Relaxed surfaces of Ba31CaSiTi7N32 (P1)

Miller indices refer to the conventional cell with roughly a = 13.3 Å, b = 13.5 Å, c = 9.6 Å, alpha = 72.3°, beta = 79.5°, gamma = 66.4°. A slab's termination, or an adsorbate's site, needn't be the most stable one. Unless it was free, the lattice is the bulk crystal's, which may come from another functional.

A (110) slab (31 Ba, 1 Ca, 32 N, 1 Si and 7 Ti atoms), relaxed in r2SCAN with the first 29 atoms held:
72
Lattice="9.4668 0 0 -1.7104 14.4358 0 0 0 26.8157" pbc="T T F"
Ti 4.634 3.49 11.1
N 3.261 4.83 11.442
N 2.432 12.005 11.49
N 6.215 4.348 11.929
N 2.986 8.975 11.88
N 4.084 1.844 11.984
N 5.378 11.322 11.982
N 8.241 7.705 12.117
N 9.28 0.775 12.174
Ba 1.426 6.697 12.194
Ba 0.715 13.986 12.16
Ba 1.46 3.037 12.418
Ba 0.633 10.19 12.508
Ba 7.303 2.215 13.207
Ba 6.513 9.221 13.338
Ca 7.556 5.688 13.442
Ba 6.97 12.847 13.573
Ba 4.228 4.798 14.324
Ba 3.33 12.005 14.351
Ba 4.059 1.045 14.625
N 8.873 3.973 14.576
Ba 3.329 8.259 14.603
N 4.983 14.305 14.592
N 0.713 13.142 14.835
N 6.155 6.863 14.95
N 1.938 6.07 14.996
N 8.008 10.684 14.956
N 2.302 3.013 15.329
N 1.532 10.119 15.291
Ba 6.12 9.011 7.956
Ba 6.867 1.756 8.072
Ba 2.872 1.32 8.964
Ba 2.012 8.568 9.025
Ba 1.988 4.666 9.05
Ba 1.058 11.85 9.136
N 4.987 3.07 9.231
N 4.26 10.184 9.287
N 6.797 7.263 9.389
N 7.626 0.084 9.578
N 0.637 2.41 9.607
Ba 7.554 4.731 9.687
N -0.35 9.65 9.666
Ba 6.656 11.883 9.729
N 0.422 6.597 9.769
N -0.466 13.776 9.851
Ti 8.454 7.861 10.217
Ti 9.347 0.686 10.277
Ti 3.799 10.591 11.138
Ba 5.06 6.928 11.237
Ba 4.246 14.072 11.463
Ba 0.58 0.947 15.305
Ti 0.98 4.503 15.604
Ba -0.427 7.809 15.59
Ti 0.127 11.48 15.698
Ti 4.911 14.395 16.481
Si 5.748 7.088 16.644
N 5.312 1.371 16.875
Ba 7.645 3.224 16.899
N 4.473 8.357 16.938
N 4.08 12.679 17.119
N 8.376 0.505 17.154
Ba 6.649 10.159 17.202
N 0.36 4.947 17.383
N 5.219 5.501 17.385
N 7.233 7.718 17.428
Ba 2.782 10.336 17.645
N -0.081 11.895 17.584
Ba 3.804 3.237 17.665
Ba 2.752 6.5 17.749
Ba 1.859 13.742 17.745
Ba 7.399 13.211 18.619
Ba 7.7 5.955 18.847

A (10-1) slab (62 Ba, 2 Ca, 64 N, 2 Si and 14 Ti atoms), relaxed in r2SCAN with the first 52 atoms held:
144
Lattice="13.6317 0 0 5.0042 15.6048 0 0 0 30.2461" pbc="T T F"
Ca 7.527 13.911 12.617
Ba 14.377 13.756 12.819
N 12.151 12.092 12.855
N 1.58 0.515 12.956
N 5.639 12.31 13.022
N 8.309 0.575 13.13
Ba 5.25 9.211 13.206
Ba 11.986 9.189 13.274
Ba 6.626 5.751 13.512
Ba 13.46 5.836 13.57
N 13.051 2.907 13.734
N 6.149 2.954 13.696
N 9.71 14.142 13.686
N 16.905 14.429 13.746
Ba 4.022 1.164 13.945
Ba 10.831 1.245 14.069
Ti 10.77 12.526 14.144
Ti 17.697 12.69 14.169
N 16.363 11.267 14.325
N 4.048 7.024 14.361
N 10.864 7.03 14.488
N 9.745 10.933 14.512
Ba 15.611 8.653 14.773
Ba 8.733 8.541 14.881
Ba 3.645 4.359 14.968
Ba 10.434 4.468 15.045
Ba 5.354 15.589 15.232
Ba 12.044 15.569 15.278
Ba 7.01 11.484 15.365
Ba 13.721 11.312 15.455
N 12.993 8.567 15.788
N 6.069 8.904 15.783
N 11.676 12.961 15.834
N 4.81 12.974 15.942
Si 11.714 7.336 16.083
Ti 4.862 7.407 16.101
Ba 6.664 3.15 16.306
Ba 13.418 3.198 16.316
N 4.514 1.355 16.548
N 12.417 5.715 16.463
N 11.37 1.392 16.646
N 5.677 5.669 16.573
Ba 9.062 14.196 16.74
Ba 15.88 14.203 16.756
N 2.34 3.721 17.114
Ba 10.536 10.718 17.089
Ba 3.641 10.771 17.074
N 9.192 3.825 17.215
Ba 14.937 6.204 17.331
N 3.422 7.955 17.282
N 10.571 7.838 17.367
Ba 8.18 6.246 17.544
Ba 15.13 9.447 8.18
Ba 8.322 9.656 8.249
Ba 12.332 1.377 8.325
Ba 5.606 1.219 8.372
Ba 11.375 7.333 8.855
Ba 4.605 7.474 8.902
N 3.671 2.544 9.086
N 10.447 2.651 9.171
Ti 15.586 13.183 9.221
N 16.635 14.703 9.343
N 16.29 11.434 9.431
N 9.787 14.58 9.36
N 9.42 11.599 9.482
Ba 1.584 4.138 9.648
N 15.598 7.307 9.601
Si 8.862 13.195 9.626
Ba 8.326 4.169 9.716
N 8.86 7.462 9.665
Ba 2.291 0.499 9.778
N 13.208 9.208 9.802
N 6.416 9.309 9.89
Ba 12.042 11.658 10.055
Ba 9.236 0.609 10.171
Ba 5.28 11.731 10.168
N 14.062 13.414 10.236
N 7.357 13.385 10.376
N 13.782 2.132 10.71
Ti 13.98 7.659 10.669
Ti 7.226 7.758 10.707
N 6.924 2.054 10.752
N 5.804 6.398 10.813
N 12.533 6.346 10.866
Ba 4.82 3.612 11.096
Ba 11.674 3.654 11.199
Ba 18.185 14.919 11.532
Ba 11.278 14.806 11.555
Ba 15.162 10.67 11.661
Ba 8.433 10.793 11.823
Ba 3.11 6.394 11.979
Ba 9.927 6.444 12.07
N 2.182 3.811 12.398
N 8.883 3.86 12.4
N 14.622 8.081 12.422
Ti 0.876 2.356 12.524
N 7.789 8.158 12.499
Ti 7.606 2.37 12.577
Ti 3.067 1.958 17.685
Ti 9.874 1.991 17.731
N 8.546 0.539 17.777
N 14.677 11.807 17.777
N 7.933 11.92 17.766
N 1.799 0.474 17.903
Ba 12.59 13.556 18.24
Ba 5.791 13.544 18.292
Ba 13.855 9.177 18.492
Ba 7.159 9.413 18.556
Ba 4.344 5.108 18.712
Ba 11.19 5.295 18.728
Ba 5.867 0.728 19.128
Ba 12.655 0.662 19.135
N 3.779 2.294 19.505
Ti 8.569 12.235 19.532
N 16.742 13.491 19.457
N 10.004 13.576 19.454
N 10.514 2.167 19.577
Ti 15.285 12.186 19.568
N 15.063 6.692 19.93
Ca 10.392 8.419 19.892
N 8.573 6.856 20.049
Ba 1.427 3.792 20.118
Ba 3.577 8.274 20.084
N 9.368 10.595 20.188
Ba 8.44 3.857 20.298
N 16.045 10.633 20.417
Ba 2.364 0.229 20.583
Ba 9.088 0.201 20.573
N 6.963 12.444 20.638
N 13.652 12.49 20.62
N 12.652 8.419 20.716
N 6.025 5.339 20.757
N 12.703 5.143 20.9
N 6.172 8.596 20.85
Ti 13.553 6.776 20.995
Ti 6.99 6.909 21.003
N 13.899 1.742 21.099
N 7.092 1.854 21.096
Ba 4.33 12.343 21.354
Ba 11.13 12.413 21.36
Ba 5.157 3.131 21.834
Ba 11.951 2.953 21.931
Ba 14.076 10.327 21.967
Ba 7.583 10.374 22.038
